Relaxed structures: Fd-3m Pd13Te3(111) on Pm-3m NdCd(111)

1 cell of Pd13Te3(111) on 3 of NdCd(111), with [1-10] along [1-21]; the film is strained by +3.9% and +3.9% in the plane and −2.4% along its normal. The learned potential PET-MAD placed the film on the substrate, for up to three pairs of terminations. DFT then relaxed up to 6 Å on each side of the interface, with the rest of the substrate held and the rest of the film rigid, and the same atoms of each slab alone.

The interface (18 Cd, 18 Nd, 52 Pd and 12 Te atoms), relaxed in r2SCAN+rVV10:
100
Lattice="0 9.3636 0 -8.1091 -4.6818 0 0 0 40.32" pbc="T T F"
Cd -5.41 3.111 6.908
Cd -0.004 3.111 6.908
Cd -2.707 7.793 6.908
Nd -2.709 1.55 7.738
Nd -5.412 6.232 7.738
Nd -0.006 6.232 7.738
Cd -5.415 -0.009 8.685
Cd -2.712 4.673 8.685
Cd -0.009 9.355 8.685
Nd -2.708 -1.564 10.083
Nd -5.411 3.118 10.083
Nd -0.005 3.118 10.083
Cd -5.407 -3.119 11.101
Cd -2.704 1.562 11.101
Cd -0.001 6.244 11.101
Nd -5.406 0 12.338
Nd 0 0 12.338
Nd -2.703 4.682 12.338
Cd -2.703 -1.561 13.441
Cd -5.406 3.121 13.441
Cd 0 3.121 13.441
Nd -2.696 1.626 14.336
Nd -0.044 6.189 14.481
Nd -5.437 6.2 14.62
Cd -0.158 0.011 15.65
Cd -5.368 0.058 15.666
Cd -2.636 4.503 15.871
Nd -2.805 7.689 16.625
Nd -5.54 3.094 16.744
Nd -7.865 -1.664 17.007
Cd -2.701 1.398 17.378
Cd -0.27 6.147 17.789
Cd -5.102 6.031 18.16
Nd -0.05 9.157 19.071
Nd -5.412 0.292 19.29
Nd -2.778 3.954 19.331
Pd -2.58 7.153 19.319
Pd -5.633 3.212 19.674
Pd -0.12 4.231 19.721
Pd -2.643 0.475 19.942
Pd -6.574 -2.46 20.252
Pd -8.021 2.065 20.595
Pd -4.528 5.295 20.962
Te -0.889 2.006 21.247
Pd -4.275 -1.208 21.307
Pd -3.5 2.376 21.749
Pd -7.091 4.421 21.9
Te -2.281 6.493 21.941
Pd -6.783 -0.144 21.996
Pd -1.891 -0.3 22.729
Te -5.833 2.206 22.814
Pd -1.491 4.163 22.789
Pd -5.784 -2.617 22.981
Pd -0.177 6.724 23.533
Pd -4.436 4.312 23.552
Pd -4.551 0.047 23.654
Pd -0.279 1.826 23.658
Pd -3.052 6.703 24.529
Pd -2.857 2.055 24.624
Pd -7.159 -0.486 24.698
Pd -7.099 4.378 24.731
Te -5.699 -2.712 25.48
Te -1.644 -0.37 25.48
Pd -5.698 1.968 25.48
Te -1.643 4.313 25.482
Pd -4.269 -0.511 26.273
Pd -0.292 1.97 26.35
Pd -4.268 4.446 26.274
Pd -0.449 6.653 26.272
Pd -6.928 -0.132 27.379
Pd -3.264 1.956 27.378
Pd -6.907 4.084 27.379
Pd -2.995 6.65 27.478
Pd -5.865 -2.71 28.08
Pd -1.559 -0.227 28.08
Pd -1.563 4.163 28.08
Te -5.698 1.969 28.153
Pd -4.354 -0.354 29.088
Te -0.288 1.965 29.072
Pd -4.353 4.29 29.086
Pd -0.268 6.656 29.085
Te -2.991 6.655 29.963
Pd -7.124 -0.499 30.078
Pd -2.842 1.964 30.077
Pd -7.114 4.44 30.079
Pd -5.425 -2.707 30.664
Pd -1.762 -0.608 30.669
Pd -1.78 4.543 30.663
Pd -5.688 1.966 30.76
Pd -0.287 1.971 31.794
Pd -4.369 -0.308 31.946
Pd -4.381 4.256 31.942
Pd -0.214 6.648 31.944
Pd -2.986 6.653 32.53
Te -7.02 -0.346 32.646
Te -3.019 1.981 32.647
Te -7.029 4.282 32.65
Pd -5.83 -2.713 33.209
Pd -1.572 -0.24 33.21
Pd -1.56 4.202 33.205

The strained slab of Fd-3m Pd13Te3(111) alone (52 Pd and 12 Te atoms), relaxed in r2SCAN+rVV10:
64
Lattice="0 9.3636 0 -8.1091 -4.6818 0 0 0 26.88" pbc="T T F"
Pd -3.144 6.802 6.626
Pd -5.966 -2.562 7.396
Pd -1.718 -0.139 7.376
Pd -1.696 4.309 7.414
Pd -5.97 2.363 7.588
Te -0.427 2.067 7.854
Pd -4.367 -0.408 8.05
Pd -4.386 4.623 8.083
Pd -0.616 6.796 8.086
Pd -7.165 -0.262 8.83
Pd -3.09 2.082 8.832
Pd -7.224 4.533 8.796
Te -3.095 6.74 9.075
Te -5.611 1.723 9.919
Pd -5.664 -2.774 10.012
Pd -1.678 -0.476 10
Pd -1.79 4.496 10.033
Pd -0.369 2.016 10.409
Pd -4.416 -0.333 10.728
Pd -8.062 1.961 10.679
Pd -4.583 3.961 10.677
Pd -7.143 -0.561 11.707
Pd -2.852 1.912 11.721
Pd -7.191 4.461 11.69
Pd -3.021 6.604 11.761
Te -5.726 -2.754 12.556
Te -1.672 -0.412 12.556
Pd -5.726 1.926 12.555
Te -1.671 4.271 12.557
Pd -4.297 -0.553 13.349
Pd -4.296 4.404 13.35
Pd -0.477 6.612 13.348
Pd -0.32 1.928 13.425
Pd -6.956 -0.174 14.455
Pd -3.292 1.914 14.454
Pd -6.934 4.042 14.455
Pd -3.022 6.609 14.554
Pd -5.893 -2.752 15.156
Pd -1.587 -0.269 15.155
Te -5.726 1.927 15.229
Pd -1.591 4.122 15.156
Te -0.316 1.923 16.148
Pd -4.381 -0.396 16.164
Pd -4.38 4.248 16.161
Pd -0.295 6.614 16.161
Te -3.019 6.613 17.039
Pd -7.152 -0.541 17.154
Pd -2.87 1.922 17.152
Pd -7.142 4.398 17.155
Pd -5.452 -2.749 17.74
Pd -1.79 -0.649 17.744
Pd -1.807 4.501 17.739
Pd -5.716 1.924 17.835
Pd -0.315 1.929 18.869
Pd -4.397 -0.35 19.022
Pd -4.408 4.214 19.017
Pd -0.242 6.606 19.02
Pd -3.013 6.611 19.606
Te -7.047 -0.388 19.722
Te -3.046 1.939 19.723
Te -7.057 4.24 19.725
Pd -5.857 -2.755 20.284
Pd -1.6 -0.282 20.286
Pd -1.588 4.16 20.281

The interface (18 Cd, 18 Nd, 52 Pd and 12 Te atoms), relaxed in r2SCAN+rVV10:
100
Lattice="0 9.3636 0 -8.1091 -4.6818 0 0 0 40.32" pbc="T T F"
Cd -5.41 3.111 6.979
Cd -0.004 3.111 6.979
Cd -2.707 7.793 6.979
Nd -2.709 1.55 7.809
Nd -5.412 6.232 7.809
Nd -0.006 6.232 7.809
Cd -5.415 -0.009 8.756
Cd -2.712 4.673 8.756
Cd -0.009 9.355 8.756
Nd -2.708 -1.564 10.154
Nd -5.411 3.118 10.154
Nd -0.005 3.118 10.154
Cd -5.407 -3.119 11.172
Cd -2.704 1.562 11.172
Cd -0.001 6.244 11.172
Nd -5.406 0 12.409
Nd 0 0 12.409
Nd -2.703 4.682 12.409
Cd -2.703 -1.561 13.512
Cd -5.406 3.121 13.512
Cd 0 3.121 13.512
Nd -5.399 -3.103 14.497
Nd -2.726 1.554 14.513
Nd -8.093 1.551 14.627
Cd -8.099 -4.534 15.68
Cd -2.836 4.618 15.757
Cd -5.237 -0.089 15.875
Nd -0.023 3.267 16.753
Nd -2.483 7.71 16.814
Nd -5.522 3.043 16.852
Cd -2.756 1.469 17.716
Cd -5.313 -2.858 17.769
Cd -8.016 1.429 18.527
Nd -7.919 -4.415 19.109
Pd -7.799 -1.451 19.442
Nd -2.86 4.348 19.392
Pd -3.015 7.194 19.369
Pd -5.793 3.064 19.706
Nd -5.163 -0.063 19.828
Pd -2.436 0.419 20.224
Pd -5.222 6.008 20.461
Pd -0.765 7.666 20.722
Pd -0.263 5.097 21.267
Pd -1.796 2.709 21.37
Te -7.409 -2.641 21.911
Pd -4.215 3.74 21.875
Pd -3.229 -1.602 21.96
Te -6.329 1.775 22.25
Pd -6.868 4.268 22.18
Pd -3.849 1.09 22.63
Pd -5.79 -0.828 22.736
Pd -1.342 0.398 22.85
Te -2.406 5.348 22.955
Pd -4.845 6.018 23.453
Pd -0.648 7.273 23.51
Pd -0.484 3.646 23.634
Pd -3.211 -1.099 24.638
Pd -3.176 3.136 24.554
Pd -7.253 -3.772 24.697
Pd -6.923 0.95 24.725
Te -5.784 -1.378 25.443
Te -1.731 0.964 25.443
Te -5.787 3.304 25.445
Pd -1.729 5.643 25.442
Pd -0.296 3.166 26.236
Pd -4.59 5.644 26.237
Pd -0.302 8.122 26.235
Pd -4.433 0.962 26.312
Pd -2.957 -1.616 27.342
Pd -7.404 0.977 27.342
Pd -2.936 3.529 27.341
Pd -7.136 -3.72 27.441
Pd -5.703 -1.233 28.043
Pd -1.897 0.961 28.042
Pd -5.697 3.16 28.043
Te -1.73 5.644 28.116
Te -4.432 0.959 29.046
Pd -0.383 3.306 29.053
Pd -4.429 5.64 29.052
Pd -0.385 7.978 29.053
Te -7.141 -3.737 29.931
Pd -3.161 -1.265 30.103
Pd -6.999 0.956 30.105
Pd -3.146 3.179 30.104
Pd -5.932 -1.626 30.628
Pd -1.465 0.951 30.635
Pd -5.913 3.529 30.633
Pd -1.731 5.641 30.584
Pd -4.436 0.959 31.734
Pd -0.429 3.367 31.939
Pd -4.351 5.642 31.94
Pd -0.417 7.904 31.943
Pd -7.139 -3.727 32.494
Te -3.067 -1.409 32.712
Te -7.163 0.947 32.714
Te -3.079 3.321 32.715
Pd -5.715 -1.274 33.173
Pd -1.873 0.961 33.18
Pd -5.731 3.179 33.179
Pd -1.732 5.636 33.187

The strained slab of Fd-3m Pd13Te3(111) alone (52 Pd and 12 Te atoms), relaxed in r2SCAN+rVV10:
64
Lattice="0 9.3636 0 -8.1091 -4.6818 0 0 0 25.92" pbc="T T F"
Pd -5.785 3.395 6.529
Pd -5.648 -1.057 6.573
Pd -2.04 1.018 6.583
Pd -1.72 5.697 6.624
Te -4.552 1.211 7.048
Pd -4.56 5.811 7.14
Pd -0.389 8.231 7.144
Pd -0.281 3.15 7.157
Te -7.095 -3.698 7.771
Pd -7.171 1.029 7.941
Pd -3.071 3.415 7.926
Pd -3.051 -1.349 8.01
Pd -5.842 -1.472 9.121
Pd -1.554 1.039 9.128
Pd -5.778 3.371 9.14
Te -1.721 5.754 9.059
Pd -4.355 0.924 9.552
Pd -0.488 3.609 9.776
Pd -4.165 5.625 9.767
Pd -0.417 7.814 9.777
Pd -7.062 -3.744 10.544
Pd -3.104 -1.254 10.839
Pd -6.878 0.942 10.808
Pd -3.099 3.136 10.795
Te -5.7 -1.427 11.643
Te -1.646 0.914 11.642
Te -5.702 3.255 11.644
Pd -1.644 5.594 11.642
Pd -0.211 3.117 12.436
Pd -4.505 5.595 12.436
Pd -0.217 8.073 12.435
Pd -4.349 0.913 12.512
Pd -7.319 0.927 13.541
Pd -2.851 3.48 13.541
Pd -2.872 7.699 13.542
Pd -7.051 -3.77 13.641
Pd -5.618 -1.282 14.242
Pd -1.812 0.912 14.242
Pd -5.613 3.111 14.243
Te -1.645 5.595 14.316
Te -4.348 0.909 15.245
Pd -0.299 3.257 15.253
Pd -4.345 5.591 15.252
Pd -0.301 7.929 15.253
Te -7.056 -3.786 16.131
Pd -3.076 -1.314 16.302
Pd -6.914 0.907 16.304
Pd -3.062 3.13 16.303
Pd -5.847 -1.675 16.828
Pd -1.38 0.902 16.834
Pd -5.829 3.479 16.832
Pd -1.647 5.591 16.784
Pd -4.351 0.91 17.933
Pd -0.344 3.318 18.139
Pd -4.267 5.593 18.139
Pd -0.333 7.855 18.143
Pd -7.055 -3.776 18.694
Te -2.982 -1.458 18.911
Te -7.079 0.898 18.913
Te -2.994 3.272 18.914
Pd -5.631 -1.324 19.373
Pd -1.789 0.912 19.38
Pd -5.646 3.13 19.379
Pd -1.647 5.587 19.386

The interface (18 Cd, 18 Nd, 52 Pd and 12 Te atoms), relaxed in r2SCAN+rVV10:
100
Lattice="0 9.3636 0 -8.1091 -4.6818 0 0 0 40.32" pbc="T T F"
Nd -5.415 -0.013 6.912
Nd -2.712 4.669 6.912
Nd -0.009 9.351 6.912
Cd -5.414 3.112 7.998
Cd -0.008 3.112 7.998
Cd -2.711 7.794 7.998
Nd -2.71 1.553 9.076
Nd -5.413 6.235 9.076
Nd -0.007 6.235 9.076
Cd -5.409 -0.001 10.175
Cd -0.003 -0.001 10.175
Cd -2.706 4.681 10.175
Nd -5.409 3.118 11.39
Nd -0.003 3.118 11.39
Nd -2.705 7.8 11.39
Cd -5.406 -3.121 12.549
Cd -2.703 1.561 12.549
Cd 0 6.242 12.549
Nd -5.406 0 13.653
Nd 0 0 13.653
Nd -2.703 4.682 13.653
Cd -8.087 -1.505 14.597
Cd -2.777 -1.558 14.772
Cd -5.381 3.038 15.115
Nd -5.481 -3.135 15.759
Nd -0.121 6.253 15.814
Nd -2.539 1.497 15.905
Cd -5.446 0.069 16.686
Cd -2.919 4.68 16.983
Cd -7.875 4.498 17.106
Nd -0.052 3.232 17.889
Nd -3.032 -1.582 18.213
Nd -5.188 2.648 18.709
Cd -5.514 5.788 18.906
Pd -5.898 -0.749 19.232
Cd -0.336 6.135 19.249
Cd -1.326 0.905 19.278
Pd -2.926 5.248 19.769
Pd -7.517 3.889 19.975
Pd -3.773 0.663 20.208
Pd -0.566 3.687 20.596
Pd -2.128 7.881 20.813
Pd -6.827 -2.88 21.045
Pd -6.313 1.338 21.008
Te -3.015 2.993 21.256
Pd -5.283 4.137 21.583
Te -4.79 -1.343 21.787
Pd -1.18 1.082 21.991
Pd -0.741 5.994 22.053
Te -7.687 3.731 22.735
Pd -3.49 5.929 22.771
Pd -7.207 -0.86 22.917
Pd -3.894 1.08 22.933
Pd -1.902 3.676 23.435
Pd -6.366 -3.584 23.632
Pd -2.022 -1.094 23.584
Pd -6.43 1.714 23.683
Pd -4.788 -1.156 24.561
Pd -4.571 3.674 24.556
Pd -0.877 1.408 24.723
Pd -0.897 5.89 24.745
Te -7.529 -1.051 25.468
Te -3.474 1.289 25.468
Pd -7.527 3.629 25.467
Te -3.477 5.972 25.469
Pd -6.1 -3.256 26.26
Pd -2.279 -1.052 26.262
Pd -6.095 1.152 26.261
Pd -2.123 3.63 26.337
Pd -0.646 1.052 27.367
Pd -5.093 3.644 27.367
Pd -0.625 6.197 27.366
Pd -4.825 -1.053 27.466
Pd -7.696 -1.053 28.067
Pd -3.392 1.434 28.067
Te -7.528 3.63 28.141
Pd -3.387 5.828 28.068
Pd -6.193 -3.412 29.073
Pd -2.102 -1.057 29.073
Pd -6.188 1.304 29.076
Te -2.121 3.624 29.059
Te -4.83 -1.054 29.951
Pd -0.851 1.41 30.067
Pd -4.678 3.631 30.066
Pd -0.843 5.835 30.064
Pd -7.265 -1.068 30.656
Pd -3.615 1.055 30.652
Pd -7.53 3.619 30.747
Pd -3.607 6.205 30.651
Pd -2.126 3.626 31.781
Pd -6.213 -3.462 31.932
Pd -2.058 -1.05 31.929
Pd -6.221 1.34 31.934
Pd -4.832 -1.059 32.518
Te -0.756 1.257 32.637
Te -4.862 3.616 32.634
Te -0.769 5.997 32.635
Pd -7.679 -1.048 33.198
Pd -3.407 1.402 33.196
Pd -3.421 5.844 33.193
